Relaxed structures from a DFT study of these cases:
- an O vacancy with added S near the interface of amorphous HfO2 on amorphous In3GaZn2O8
- an O vacancy near the interface of amorphous HfO2 on amorphous In3GaZn2O8

They can include metastable forms and reference structures, such as a clean host or a free molecule. Learned potentials proposed many of the starting structures, and made any amorphous part.

A periodic cell (Ga10Hf40In30O159SZn20, charge +1, net moment 1 μB), relaxed in r2SCAN:
260
Lattice="11 0 0 0 11 0 0 0 26.6804" pbc="T T T"
O 4.348 5.72 0.34
In 1.719 9.25 0.283
O 5.069 10.99 0.518
Ga 0.839 4.079 0.744
O 3.463 8.245 0.734
O 10.504 5.384 0.916
In 9.624 1.831 0.96
Zn 5.06 1.865 1.063
O 0.4 7.778 1.138
O 6.987 5.296 1.443
Zn 6.909 7.396 1.441
O 7.424 9.634 1.488
O 8.856 7.332 1.62
In 9.622 9.379 1.809
O 0.569 2.614 1.915
O 0.705 10.194 1.931
In 1.855 0.944 2.026
O 1.934 5.033 2
In 4.845 9.488 1.961
In 3.652 6.484 2.115
Zn 7.222 0.41 2.254
In 8.872 5.246 2.334
O 3.552 2.157 2.384
Ga 0.729 6.445 2.41
O 9.237 0.394 2.479
O 6.384 2.251 2.528
Zn 5.911 4.102 2.458
O 9.117 3.18 2.76
O 5.372 7.593 2.766
O 3.125 10.399 2.957
Zn 3.011 3.774 3.301
O 2.116 7.311 3.312
O 4.582 4.997 3.481
O 5.788 10.691 3.519
O 10.516 5.875 3.668
In 1.559 9.222 3.749
Zn 4.281 0.88 3.774
O 10.283 9.072 3.911
Zn 7.732 2.403 3.964
In 10.969 3.411 3.959
O 0.677 1.287 4.236
O 7.896 5.594 4.237
In 9.951 0.116 4.515
In 5.774 6.552 4.645
In 9.243 7.35 4.657
O 1.847 3.862 4.825
O 7.284 8.061 4.848
O 8.008 0.665 4.931
In 6.632 9.908 5.28
O 3.498 1.372 5.41
O 9.8 3.681 5.644
O 7.059 3.057 5.683
O 3.869 6.876 5.729
O 1.86 9.159 5.814
Ga 8.078 4.622 5.851
In 1.539 1.322 6.184
In 2.615 5.242 6.191
O 6.304 5.465 6.333
O 4.733 9.691 6.317
O 10.708 0.063 6.509
O 9.878 7.923 6.546
Ga 3.39 8.42 6.585
Ga 4.226 0.409 6.805
Zn 5.469 3.547 6.814
Zn 0.289 9.175 6.95
In 7.602 1.361 6.959
O 7.473 10.281 7.145
O 5.537 1.533 7.371
O 0.999 5.579 7.408
O 3.792 4.168 7.472
O 8.773 5.299 7.48
In 10.584 4.016 7.64
O 2.701 0.369 7.806
O 0.846 2.316 7.919
Ga 9.098 7.069 7.931
O 9.079 2.295 8.036
Zn 6.384 6.048 8.118
O 2.971 8.082 8.402
In 10.339 0.568 8.546
O 6.308 4.022 8.732
O 7.5 7.573 8.732
O 0.538 9.736 8.849
Zn 1.379 6.693 8.948
In 7.009 9.704 9.059
O 10.371 7.028 9.272
Zn 5.369 1.279 9.376
Zn 2.074 2.055 9.394
In 2.635 9.96 9.417
O 7.23 0.945 9.537
In 4.327 4.434 9.514
In 8.061 3.403 9.565
O 4.853 10.347 9.603
O 5.305 6.389 9.74
O 9.093 9.975 9.689
O 10.064 4.254 9.784
O 3.979 2.436 9.891
O 2.662 5.628 10.13
Ga 10.527 8.775 10.247
O 10.401 1.207 10.501
In 3.703 7.39 10.58
O 2.291 0.505 10.737
O 1.322 7.892 10.707
Ga 9.785 5.918 10.783
O 7.945 5.269 11.024
In 6.964 7.099 11
O 6.609 9.135 11.135
In 8.475 0.497 11.161
O 1.598 2.982 11.172
O 9.121 7.646 11.342
O 8.359 2.616 11.506
In 10.53 3.051 11.617
O 3.478 9.126 11.644
Ga 5.087 10.129 11.576
Zn 0.718 0.379 11.796
In 3.552 1.956 11.934
In 2.018 4.845 12.005
O 10.843 9.653 12.041
O 4.015 4.108 12.076
O 10.924 5.3 12.129
O 5.43 0.904 12.215
Zn 7.62 4.055 12.525
O 5.259 6.833 12.464
In 1.412 8.339 12.765
O 8.122 10.726 13.04
O 10.829 1.504 13.133
In 9.154 8.784 13.104
Ga 4.844 5.218 13.256
O 2.246 6.463 13.476
O 2.653 1.008 13.585
O 5.209 9.874 13.667
O 6.265 4.176 13.758
O 1.321 3.901 13.928
O 10.717 7.558 13.924
Zn 5.824 8.037 13.942
S 9.256 4.051 14.116
O 7.692 7.713 14.054
Hf 6.364 0.441 14.208
Hf 0.226 5.673 14.391
Zn 3.403 10.366 14.363
Zn 9.751 0.727 14.604
Hf 1.237 2.032 14.644
O 2.234 8.803 14.707
O 4.324 5.377 15.046
O 5.222 1.964 15.083
O 0.455 0.032 15.415
O 8.071 0.508 15.398
Hf 3.118 7.029 15.435
O 10.372 2.527 15.599
Zn 8.326 6.782 15.558
O 4.891 8.023 15.667
Hf 5.813 3.93 15.761
O 1.544 5.851 16.003
O 2.422 2.394 16.243
O 9.996 5.894 16.154
O 5.855 10.795 16.177
O 3.102 10.759 16.302
O 7.074 5.409 16.388
O 7.416 2.819 16.494
Hf 9.177 3.901 16.643
Hf 1.345 9.785 16.669
Hf 4.338 1.248 16.848
O 7.634 7.957 17.051
Hf 5.799 8.971 17.202
Hf 7.769 0.936 17.332
O 4.633 3.442 17.32
O 2.494 7.878 17.329
O 10.775 8.293 17.378
O 0.115 4.134 17.661
O 9.47 10.721 17.683
Hf 0.653 6.455 17.753
Hf 2.018 3.355 17.925
O 9.271 2.149 18.215
O 5.92 1.286 18.328
O 8.627 4.734 18.358
Hf 7.053 6.085 18.357
O 5.296 7.408 18.42
Hf 9.027 8.839 18.358
O 4.483 9.918 18.53
O 7.214 10.045 18.524
O 1.285 10.693 18.475
O 3.363 1.918 18.682
O 2.188 5.207 18.771
O 0.908 2.153 19.142
Hf 10.495 0.586 19.239
O 5.96 4.849 19.323
Hf 5.236 3.028 19.444
Hf 3.589 8.169 19.382
Hf 10.086 3.697 19.525
O 8.33 7.226 19.516
O 10.678 5.884 19.563
O 1.465 7.721 19.74
O 10.016 9.507 20.003
Hf 2.507 0.69 20.093
Hf 5.894 10.714 20.05
O 6.833 2.472 20.495
O 4.516 1.053 20.735
O 9.833 1.943 20.72
Hf 1.53 5.793 20.695
O 3.615 6.614 20.69
O 2.711 9.712 20.732
O 8.759 4.502 20.829
O 5.083 9.052 20.918
O 0.643 0.191 21.013
O 4.291 3.704 21.145
O 0.52 3.988 21.077
Hf 9.28 6.376 21.186
Hf 0.697 9.088 21.212
O 7.334 10.685 21.39
O 2.301 1.924 21.729
O 0.095 6.994 21.915
Hf 7.468 3.486 22.017
Hf 0.324 2.125 22.116
O 8.01 7.643 22.114
Hf 4.401 5.504 22.235
O 6.415 5.219 22.389
O 2.264 5.652 22.575
Hf 3.906 9.131 22.603
Hf 4.148 2.152 22.662
Hf 8.195 9.557 22.687
O 1.96 8.57 22.831
O 10.212 9.42 22.806
O 4.192 0.03 23.12
O 8.856 5.417 23.14
O 6.183 2.358 23.267
O 8.889 2.623 23.292
O 4.813 7.373 23.292
O 4.034 4.054 23.628
O 0.608 0.668 23.744
O 0.445 3.243 23.829
Hf 7.248 6.611 23.83
Hf 1.346 6.882 23.864
O 7.264 8.671 24.286
O 8.613 10.94 24.276
Hf 9.735 4.195 24.548
O 3.217 1.836 24.567
Hf 7.512 1.716 24.71
Hf 10.5 10.248 24.714
O 6.129 0.194 24.935
O 10.92 5.91 24.924
O 3.741 9.192 24.866
O 5.744 5.781 25.004
O 2.796 6.304 25.08
Hf 4.122 0.113 25.268
Hf 1.184 1.884 25.295
O 0.582 8.505 25.254
O 8.061 3.516 25.518
O 8.367 6.302 25.544
Hf 3.876 4.299 25.603
Hf 4.48 7.375 25.608
Hf 7.272 9.89 26.096
O 10.844 0.56 26.223
O 10.607 3.116 26.204
O 9.285 9.15 26.233
O 5.319 3.124 26.33
O 2.179 3.505 26.292
Zn 6.774 4.705 26.312
Hf 10.018 7.109 26.371
O 2.384 0.306 26.519
O 6.033 8.284 26.575
O 7.913 0.964 26.672

A periodic cell (Ga10Hf40In30O159SZn20, charge +2), relaxed in r2SCAN:
260
Lattice="11 0 0 0 11 0 0 0 26.6804" pbc="T T T"
In 1.742 9.251 0.297
O 4.373 5.718 0.36
O 5.097 10.981 0.522
Ga 0.846 4.079 0.752
O 3.482 8.239 0.751
O 10.522 5.388 0.919
In 9.628 1.829 0.952
Zn 5.069 1.855 1.069
O 0.419 7.774 1.144
O 6.997 5.282 1.436
Zn 6.918 7.379 1.446
O 7.451 9.637 1.494
O 8.867 7.326 1.598
In 9.637 9.38 1.808
O 0.571 2.615 1.91
O 0.72 10.192 1.938
In 1.861 0.949 2.039
O 1.942 5.021 2.026
In 4.865 9.482 1.969
In 3.663 6.479 2.13
Zn 7.237 0.403 2.268
In 8.882 5.253 2.324
O 3.56 2.161 2.384
Ga 0.744 6.444 2.418
O 9.254 0.399 2.476
O 6.387 2.243 2.529
Zn 5.915 4.1 2.463
O 9.125 3.189 2.741
O 5.393 7.587 2.777
O 3.147 10.402 2.957
Zn 3.022 3.765 3.327
O 2.129 7.305 3.329
O 4.589 4.992 3.495
O 5.813 10.678 3.532
O 10.527 5.871 3.673
In 1.581 9.223 3.744
Zn 4.316 0.885 3.757
Zn 7.756 2.403 3.937
In 10.974 3.427 3.937
O 10.297 9.071 3.906
O 0.708 1.298 4.202
O 7.902 5.621 4.217
In 9.986 0.124 4.499
In 5.788 6.561 4.649
In 9.26 7.358 4.667
O 8.038 0.665 4.918
O 1.851 3.822 4.866
O 7.3 8.062 4.909
In 6.664 9.92 5.303
O 3.551 1.415 5.392
O 7.064 3.073 5.637
O 9.797 3.679 5.621
O 3.886 6.881 5.739
Ga 8.083 4.638 5.819
O 1.893 9.173 5.806
In 1.58 1.439 6.134
In 2.62 5.255 6.193
O 6.306 5.455 6.323
O 4.759 9.721 6.334
O 10.76 0.105 6.482
O 9.899 7.979 6.544
Ga 3.421 8.44 6.567
Ga 4.256 0.448 6.79
Zn 5.477 3.561 6.78
In 7.637 1.411 6.907
Zn 0.323 9.216 6.927
O 7.496 10.342 7.176
O 5.578 1.558 7.37
O 8.79 5.364 7.418
O 0.99 5.614 7.39
O 3.794 4.153 7.455
In 10.566 4.048 7.617
O 2.722 0.449 7.784
O 0.86 2.37 7.889
Ga 9.105 7.12 7.912
O 9.097 2.322 8.015
Zn 6.454 6.039 8.106
O 2.991 8.131 8.392
In 10.367 0.6 8.499
O 6.354 4.038 8.719
O 7.507 7.606 8.728
O 0.548 9.756 8.839
Zn 1.337 6.701 8.94
In 7.029 9.738 9.072
Zn 2.147 2.083 9.31
O 10.336 7.053 9.293
Zn 5.42 1.324 9.363
In 2.65 10.022 9.357
In 4.374 4.451 9.477
O 7.289 1.099 9.627
In 8.054 3.324 9.61
O 4.891 10.402 9.58
O 5.323 6.411 9.709
O 9.093 9.997 9.697
O 10.034 4.274 9.758
O 4.02 2.463 9.877
O 2.688 5.641 10.063
Ga 10.535 8.8 10.238
O 10.432 1.226 10.448
In 3.696 7.437 10.453
O 2.321 0.535 10.701
O 1.311 7.862 10.692
Ga 9.737 5.919 10.78
O 7.913 5.263 11.032
In 6.959 7.126 10.973
O 1.659 3.02 11.096
O 6.598 9.173 11.145
In 8.551 0.515 11.192
O 9.082 7.634 11.394
In 10.615 3.057 11.529
Ga 5.077 10.189 11.548
O 8.483 2.663 11.639
O 3.485 9.133 11.587
Zn 0.76 0.403 11.777
In 3.567 1.972 11.914
In 2.079 4.865 11.917
O 10.85 9.684 11.998
O 4.07 4.116 12.058
O 10.89 5.243 12.119
O 5.457 0.954 12.204
Zn 7.635 4.047 12.535
O 5.302 6.829 12.459
In 1.471 8.421 12.714
O 10.831 1.54 13.068
In 9.165 8.805 13.136
O 8.183 10.803 13.07
Ga 4.872 5.224 13.251
O 2.286 6.487 13.399
O 2.582 1.024 13.518
O 5.091 9.973 13.65
O 6.341 4.247 13.828
Zn 5.67 8.164 13.811
O 1.319 3.916 13.865
O 10.768 7.62 13.858
Hf 6.344 0.455 14.223
Hf 0.397 5.753 14.195
O 7.536 8.215 14.195
Zn 3.315 10.445 14.355
Zn 9.721 0.708 14.528
S 8.637 5.088 14.538
Hf 1.175 2.064 14.633
O 2.277 8.785 14.683
O 4.215 5.325 14.986
O 5.163 1.939 15.098
O 0.43 10.951 15.344
O 8.042 0.58 15.405
Hf 3.149 7.058 15.442
O 10.37 2.445 15.496
Zn 7.485 6.852 15.476
O 9.975 5.39 15.593
O 4.941 7.997 15.67
Hf 5.692 3.924 15.84
O 1.451 6.029 15.984
O 2.394 2.354 16.23
O 5.859 10.789 16.205
O 3.075 10.722 16.308
O 7.339 2.859 16.524
Hf 9.252 3.644 16.598
O 6.491 5.585 16.586
Hf 1.301 9.796 16.658
Hf 4.301 1.192 16.882
O 7.623 7.935 17.112
Hf 7.716 0.899 17.336
Hf 5.795 8.968 17.25
O 4.514 3.428 17.376
O 2.576 7.876 17.37
O 10.79 8.222 17.375
O 0.167 4.158 17.625
O 9.447 10.716 17.69
Hf 2.045 3.333 17.92
Hf 0.89 6.559 17.907
O 8.693 4.849 18.126
O 9.252 2.159 18.188
O 5.893 1.288 18.342
Hf 9.045 8.807 18.356
Hf 7.055 6.052 18.468
O 5.324 7.454 18.531
O 4.485 9.957 18.549
O 7.208 10.05 18.542
O 1.241 10.71 18.459
O 3.329 1.851 18.691
O 2.26 5.171 18.83
O 0.885 2.181 19.148
Hf 10.474 0.597 19.244
O 5.98 4.791 19.419
Hf 5.199 2.998 19.493
Hf 10.114 3.758 19.477
Hf 3.65 8.204 19.463
O 10.73 5.898 19.571
O 8.365 7.254 19.564
O 1.514 7.696 19.731
O 10.047 9.493 19.989
Hf 2.476 0.7 20.139
Hf 5.906 10.761 20.08
O 6.806 2.392 20.51
O 9.803 1.999 20.689
O 8.671 4.549 20.672
O 4.488 1.068 20.762
Hf 1.564 5.765 20.764
O 3.629 6.632 20.761
O 2.684 9.731 20.759
O 5.072 9.093 20.946
O 0.597 0.206 21.025
O 0.471 4.014 21.099
O 4.253 3.705 21.174
Hf 9.312 6.366 21.194
Hf 0.688 9.093 21.238
O 7.351 10.663 21.409
O 2.267 1.937 21.761
O 0.139 6.997 21.919
Hf 7.517 3.46 21.978
Hf 0.271 2.132 22.133
O 8.043 7.617 22.14
Hf 4.434 5.498 22.278
O 6.439 5.182 22.407
O 2.28 5.624 22.629
Hf 3.907 9.134 22.648
Hf 4.139 2.159 22.689
Hf 8.201 9.533 22.708
O 10.224 9.407 22.811
O 1.968 8.575 22.854
O 4.184 0.037 23.14
O 8.89 5.356 23.073
O 6.205 2.357 23.24
O 8.933 2.599 23.26
O 4.828 7.372 23.313
O 0.593 0.673 23.747
O 4.063 4.051 23.663
O 0.457 3.251 23.838
Hf 7.279 6.577 23.834
Hf 1.372 6.885 23.897
O 7.273 8.642 24.304
O 8.625 10.921 24.278
O 3.217 1.838 24.587
Hf 9.746 4.205 24.556
Hf 7.526 1.7 24.682
Hf 10.512 10.244 24.728
O 6.138 0.188 24.926
O 10.945 5.906 24.927
O 3.761 9.191 24.884
O 5.771 5.785 25.019
O 2.816 6.309 25.114
Hf 4.132 0.117 25.286
Hf 1.186 1.887 25.296
O 0.598 8.502 25.269
O 8.055 3.505 25.475
O 8.427 6.243 25.503
Hf 3.875 4.302 25.632
Hf 4.511 7.372 25.625
Hf 7.282 9.893 26.106
O 10.856 0.553 26.23
O 10.604 3.116 26.203
O 9.295 9.14 26.231
O 5.318 3.12 26.343
O 2.177 3.506 26.3
Zn 6.772 4.662 26.316
Hf 10.041 7.111 26.376
O 2.397 0.302 26.53
O 6.048 8.287 26.6
O 7.924 0.965 26.655

A periodic cell (Ga10Hf40In30O159SZn20, charge +2), relaxed in r2SCAN:
260
Lattice="11 0 0 0 11 0 0 0 26.6804" pbc="T T T"
O 4.346 5.723 0.344
In 1.719 9.257 0.288
O 5.08 10.982 0.514
Ga 0.837 4.084 0.743
O 3.463 8.247 0.738
O 10.504 5.389 0.915
In 9.623 1.832 0.959
Zn 5.07 1.859 1.058
O 0.398 7.783 1.14
O 6.985 5.293 1.447
Zn 6.91 7.395 1.444
O 7.426 9.636 1.494
O 8.857 7.333 1.624
In 9.628 9.378 1.812
O 0.57 2.617 1.911
O 0.71 10.196 1.937
In 1.856 0.948 2.036
O 1.935 5.031 2.006
In 4.849 9.486 1.966
In 3.656 6.483 2.123
Zn 7.229 0.401 2.277
In 8.873 5.245 2.33
O 3.558 2.157 2.378
Ga 0.731 6.448 2.409
O 9.244 0.393 2.477
O 6.38 2.239 2.536
Zn 5.914 4.093 2.46
O 9.119 3.179 2.753
O 5.377 7.591 2.772
O 3.134 10.402 2.958
Zn 3.013 3.772 3.297
O 2.119 7.308 3.317
O 4.585 4.991 3.485
O 5.794 10.68 3.532
O 10.523 5.865 3.669
Zn 4.298 0.888 3.763
In 1.573 9.221 3.752
In 10.975 3.415 3.948
O 10.295 9.066 3.914
Zn 7.745 2.397 3.957
O 0.692 1.287 4.224
O 7.902 5.587 4.236
In 9.97 0.113 4.507
In 5.786 6.539 4.644
In 9.255 7.344 4.659
O 1.856 3.835 4.835
O 8.022 0.651 4.922
O 7.295 8.046 4.866
In 6.644 9.894 5.285
O 3.521 1.367 5.409
O 9.808 3.665 5.637
O 7.07 3.046 5.674
O 3.884 6.858 5.734
Ga 8.088 4.612 5.844
O 1.888 9.151 5.819
In 1.561 1.345 6.166
In 2.629 5.227 6.185
O 6.312 5.445 6.334
O 4.753 9.679 6.341
O 10.744 0.053 6.495
O 9.898 7.912 6.551
Ga 3.411 8.402 6.589
Ga 4.244 0.402 6.8
Zn 5.482 3.535 6.804
In 7.623 1.353 6.935
Zn 0.313 9.162 6.939
O 7.495 10.275 7.149
O 5.56 1.521 7.372
O 1.02 5.555 7.417
O 3.8 4.142 7.467
O 8.787 5.287 7.473
In 10.59 4.002 7.629
O 2.728 0.389 7.821
O 0.86 2.309 7.916
Ga 9.122 7.051 7.931
O 9.096 2.275 8.026
Zn 6.416 6.03 8.115
O 2.996 8.065 8.413
In 10.363 0.55 8.518
O 6.331 4.011 8.738
O 7.523 7.55 8.743
O 0.566 9.718 8.848
Zn 1.399 6.657 8.957
In 7.028 9.679 9.053
O 10.39 6.991 9.279
Zn 5.398 1.268 9.364
Zn 2.129 2.035 9.356
In 2.669 9.951 9.401
In 4.343 4.432 9.493
O 7.261 0.951 9.558
In 8.064 3.341 9.569
O 4.893 10.336 9.611
O 5.322 6.378 9.739
O 9.114 9.943 9.675
O 10.055 4.227 9.783
O 4.019 2.435 9.896
O 2.684 5.602 10.164
Ga 10.55 8.741 10.225
O 10.42 1.176 10.476
In 3.716 7.379 10.583
O 2.332 0.495 10.731
O 1.338 7.858 10.713
Ga 9.778 5.875 10.793
In 6.973 7.066 11.004
O 7.948 5.218 11.106
In 8.508 0.438 11.153
O 1.636 2.969 11.164
O 6.657 9.13 11.157
O 9.123 7.604 11.324
O 8.405 2.564 11.525
In 10.572 3.016 11.571
O 3.5 9.123 11.641
Ga 5.119 10.118 11.576
Zn 0.738 0.331 11.734
In 3.582 1.947 11.922
In 2.033 4.817 12.037
O 10.843 9.624 12.026
O 4.037 4.082 12.143
O 5.471 0.909 12.226
O 10.893 5.241 12.164
Zn 7.578 3.903 12.529
O 5.245 6.843 12.456
In 1.408 8.313 12.757
O 10.869 1.452 13.098
In 9.151 8.724 13.075
O 8.216 10.715 13.08
Ga 4.878 5.233 13.267
O 2.227 6.441 13.498
O 2.702 1.003 13.591
O 5.232 9.885 13.662
O 6.359 4.286 13.816
O 10.709 7.522 13.909
Zn 5.813 8.042 13.938
O 1.31 3.859 13.952
O 7.674 7.689 14.037
Hf 6.35 0.48 14.22
S 9.416 3.75 14.216
Zn 9.705 0.567 14.444
Hf 0.229 5.645 14.409
Zn 3.431 10.326 14.367
Hf 1.265 1.949 14.604
O 2.203 8.814 14.691
O 5.211 2.009 15.08
O 4.334 5.407 15.054
O 10.153 2.702 15.319
O 0.393 0.11 15.439
O 8.058 0.605 15.386
Hf 3.094 7.044 15.436
Zn 8.308 6.838 15.576
O 4.86 8.055 15.659
Hf 5.78 3.958 15.788
O 1.529 5.858 16.02
O 9.95 5.902 16.114
O 2.364 2.383 16.241
O 5.828 10.823 16.16
O 3.069 10.774 16.282
O 7.121 5.399 16.425
O 7.361 2.854 16.53
Hf 9.055 4.008 16.732
Hf 1.316 9.807 16.679
Hf 4.303 1.269 16.852
O 7.599 7.985 17.054
Hf 5.763 9.009 17.199
Hf 7.753 0.969 17.333
O 4.567 3.466 17.314
O 2.453 7.915 17.31
O 10.744 8.316 17.372
O 0.071 4.134 17.622
O 9.444 10.749 17.686
Hf 0.656 6.496 17.776
Hf 1.989 3.377 17.911
O 9.259 2.195 18.176
O 5.889 1.309 18.316
O 8.596 4.794 18.438
Hf 7.004 6.147 18.386
O 5.268 7.437 18.415
Hf 9 8.867 18.368
O 4.454 9.948 18.518
O 7.186 10.073 18.513
O 1.266 10.713 18.465
O 3.334 1.93 18.675
O 2.162 5.224 18.765
O 0.885 2.178 19.134
Hf 10.478 0.607 19.241
O 5.92 4.87 19.3
Hf 5.206 3.044 19.45
Hf 3.571 8.199 19.409
Hf 10.099 3.714 19.541
O 8.304 7.26 19.53
O 10.671 5.896 19.56
O 1.452 7.735 19.726
O 10.005 9.53 19.996
Hf 2.491 0.713 20.104
Hf 5.874 10.735 20.053
O 6.818 2.494 20.477
O 4.498 1.074 20.731
O 9.818 1.958 20.708
Hf 1.524 5.806 20.706
O 3.602 6.628 20.691
O 2.687 9.733 20.732
O 8.779 4.502 20.862
O 5.054 9.067 20.902
O 0.623 0.208 21.008
O 4.274 3.72 21.148
O 0.524 3.997 21.076
Hf 9.267 6.388 21.202
Hf 0.679 9.103 21.222
O 7.314 10.691 21.387
O 2.283 1.935 21.737
O 0.088 7.007 21.906
Hf 7.455 3.491 22.015
Hf 0.303 2.13 22.132
O 7.998 7.658 22.118
Hf 4.396 5.52 22.249
O 6.412 5.229 22.382
O 2.257 5.667 22.581
Hf 3.893 9.141 22.616
Hf 4.137 2.165 22.671
Hf 8.182 9.572 22.693
O 1.95 8.581 22.829
O 10.202 9.43 22.802
O 4.184 0.04 23.118
O 8.855 5.444 23.15
O 6.177 2.363 23.258
O 8.892 2.634 23.282
O 4.81 7.386 23.286
O 4.03 4.065 23.631
O 0.597 0.679 23.743
O 0.446 3.255 23.83
Hf 7.243 6.624 23.84
Hf 1.342 6.893 23.88
O 7.258 8.684 24.29
O 8.612 10.954 24.272
Hf 9.732 4.203 24.549
O 3.214 1.844 24.569
Hf 7.508 1.723 24.71
Hf 10.493 10.255 24.721
O 6.125 0.203 24.93
O 10.914 5.919 24.927
O 3.74 9.198 24.863
O 5.735 5.788 25.001
O 2.793 6.315 25.084
Hf 4.12 0.12 25.271
Hf 1.183 1.89 25.3
O 0.581 8.515 25.255
O 8.053 3.527 25.506
Hf 3.877 4.303 25.61
O 8.357 6.314 25.554
Hf 4.477 7.382 25.62
Hf 7.263 9.902 26.107
O 10.845 0.561 26.226
O 10.601 3.119 26.2
O 9.28 9.158 26.233
O 5.32 3.124 26.328
O 2.175 3.513 26.29
Zn 6.773 4.714 26.312
Hf 10.012 7.116 26.376
O 2.385 0.312 26.519
O 6.034 8.285 26.58
O 7.912 0.973 26.666
